Relaxed structures from a DFT study of a free-standing (100) film of 8 cation layers cut from tetragonal (P42/nmc) HfO2; indexed on a 3.6 × 3.6 × 5.2 Å cell, 1×2 cell, bare

They can include metastable forms, forms that only their symmetry keeps from distorting, and reference structures, such as a clean host or a free molecule. Many lattices were held, and may come from another functional. Learned potentials proposed many of the starting structures, and made any amorphous part.

A film (32 Hf and 64 O atoms), relaxed in r2SCAN+rVV10:
96
Lattice="5.1571 0 0 0 14.2611 0 0 0 27.7" pbc="T T F"
O 3.014 8.902 7.019
O 0.885 5.332 7.428
O 0.898 12.449 7.441
O 0.891 1.784 7.513
O 3.314 1.762 7.528
O 3.305 5.419 7.575
O 3.315 12.425 7.578
Hf 2 3.591 7.821
Hf 2.143 7.23 7.768
O 0.739 8.934 7.763
Hf 2.142 10.593 7.769
Hf 2.021 14.219 7.828
Hf 4.64 1.777 9.039
Hf 4.706 5.391 9.018
Hf 4.714 12.423 9.028
O 0.668 3.591 9.342
O 3.481 7.364 9.314
O 3.501 10.459 9.289
O 0.663 14.226 9.322
O 3.298 3.574 9.356
O 0.892 6.986 9.444
O 3.308 14.242 9.375
O 0.933 10.836 9.492
Hf 5.061 8.909 9.571
O 1.413 8.89 11.043
O 4.042 1.805 11.113
O 4.087 5.431 11.055
O 4.091 12.343 11.058
O 1.489 1.77 11.241
Hf 2.511 10.732 11.242
Hf 2.515 0.028 11.313
Hf 2.492 3.538 11.299
Hf 2.515 7.096 11.259
O 3.939 8.944 11.348
O 1.552 5.321 11.384
O 1.556 12.533 11.401
Hf 5.134 1.76 12.859
Hf 5.128 5.384 12.871
O 1.044 10.627 12.881
Hf 5.149 12.488 12.888
O 3.676 14.204 12.915
O 1.02 3.529 12.988
O 3.652 3.613 12.962
O 3.584 7.041 12.982
O 1.033 7.184 12.967
Hf 5.115 8.897 13.02
O 3.645 10.793 13.026
O 1.079 0.05 13.08
O 4.153 1.652 14.7
Hf 2.618 3.597 14.735
O 1.546 5.305 14.748
Hf 2.599 10.716 14.748
O 1.513 12.4 14.718
O 4.13 5.444 14.772
O 4.093 8.788 14.766
O 1.523 8.993 14.802
O 4.108 12.621 14.775
Hf 2.621 0.009 14.86
O 1.599 1.869 14.878
Hf 2.614 7.122 14.892
O 0.985 7.131 16.278
O 1.025 14.239 16.271
O 3.802 3.529 16.392
O 3.795 10.677 16.394
Hf 0.073 1.766 16.474
Hf 0.051 5.366 16.499
Hf 0.058 8.908 16.534
Hf 0.043 12.513 16.489
O 3.677 0.039 16.72
O 1.178 3.609 16.687
O 3.645 7.148 16.729
O 1.173 10.729 16.69
O 1.601 1.646 18.228
Hf 2.67 3.573 18.192
O 1.592 8.779 18.234
Hf 2.665 10.72 18.202
O 1.627 5.52 18.3
O 1.63 12.648 18.295
O 4.185 2.008 18.436
O 4.2 5.123 18.405
O 4.177 9.14 18.442
O 4.2 12.263 18.402
Hf 2.899 0.031 18.726
Hf 2.89 7.153 18.742
Hf 0.395 1.871 19.95
O 1.771 3.548 19.957
Hf 0.361 5.277 19.964
Hf 0.395 9.006 19.964
O 1.776 10.678 19.965
Hf 0.365 12.424 19.96
O 4.367 7.111 20.094
O 4.362 14.245 20.094
O 1.613 0.083 20.322
O 1.616 7.229 20.337
O 4.653 3.598 20.681
O 4.656 10.735 20.678

A film (32 Hf and 64 O atoms), relaxed in r2SCAN+rVV10:
96
Lattice="5.1571 0 0 0 14.2611 0 0 0 27" pbc="T T F"
O 0.238 1.782 6.998
O 0.238 5.348 6.998
O 0.238 8.913 6.998
O 0.238 12.479 6.998
O 2.653 1.783 7.06
O 2.653 5.348 7.06
O 2.653 8.913 7.06
O 2.653 12.478 7.06
Hf 1.374 0 7.383
Hf 1.374 3.565 7.383
Hf 1.373 7.131 7.383
Hf 1.374 10.696 7.383
Hf 4.012 1.783 8.544
Hf 4.012 5.348 8.544
Hf 4.012 8.913 8.544
Hf 4.012 12.479 8.544
O 5.128 0 8.812
O 5.127 3.565 8.812
O 5.127 7.13 8.812
O 5.127 10.696 8.812
O 2.638 0 8.943
O 2.638 3.565 8.943
O 2.638 7.13 8.943
O 2.638 10.696 8.943
O 3.647 1.783 10.674
O 3.646 5.348 10.674
O 3.646 8.913 10.674
O 3.647 12.478 10.674
O 1.152 1.783 10.804
O 1.152 5.348 10.804
O 1.152 8.913 10.804
O 1.152 12.478 10.804
Hf 2.177 0 11.011
Hf 2.178 3.565 11.011
Hf 2.177 7.13 11.011
Hf 2.178 10.696 11.011
Hf 4.858 1.783 12.317
Hf 4.858 5.348 12.316
Hf 4.858 8.913 12.316
Hf 4.858 12.478 12.316
O 0.736 0 12.533
O 0.737 3.565 12.533
O 0.736 7.13 12.533
O 0.737 10.696 12.533
O 3.4 0 12.622
O 3.401 3.565 12.622
O 3.4 7.13 12.622
O 3.401 10.696 12.622
O 4.333 1.782 14.377
O 4.333 5.348 14.377
O 4.333 8.913 14.377
O 4.333 12.478 14.377
O 1.84 1.782 14.466
O 1.84 5.348 14.466
O 1.84 8.913 14.466
O 1.84 12.478 14.466
Hf 2.875 0 14.683
Hf 2.875 3.565 14.683
Hf 2.875 7.13 14.683
Hf 2.875 10.696 14.683
Hf 0.399 1.782 15.987
Hf 0.399 5.348 15.988
Hf 0.399 8.913 15.987
Hf 0.399 12.478 15.987
O 1.425 0 16.195
O 1.425 3.565 16.195
O 1.425 7.13 16.195
O 1.425 10.696 16.195
O 4.088 0 16.325
O 4.088 3.565 16.325
O 4.088 7.13 16.325
O 4.088 10.696 16.325
O 5.098 1.782 18.056
O 5.098 5.348 18.056
O 5.098 8.913 18.056
O 5.098 12.478 18.056
O 2.609 1.782 18.188
O 2.609 5.348 18.187
O 2.609 8.913 18.188
O 2.609 12.478 18.188
Hf 3.725 0 18.456
Hf 3.724 3.565 18.455
Hf 3.725 7.13 18.456
Hf 3.724 10.696 18.455
Hf 1.206 1.782 19.616
Hf 1.206 5.348 19.616
Hf 1.206 8.913 19.616
Hf 1.206 12.478 19.616
O 5.085 0 19.939
O 5.085 3.565 19.939
O 5.085 7.13 19.938
O 5.085 10.696 19.939
O 2.343 0 20.002
O 2.342 3.565 20.002
O 2.343 7.13 20.002
O 2.342 10.696 20.002
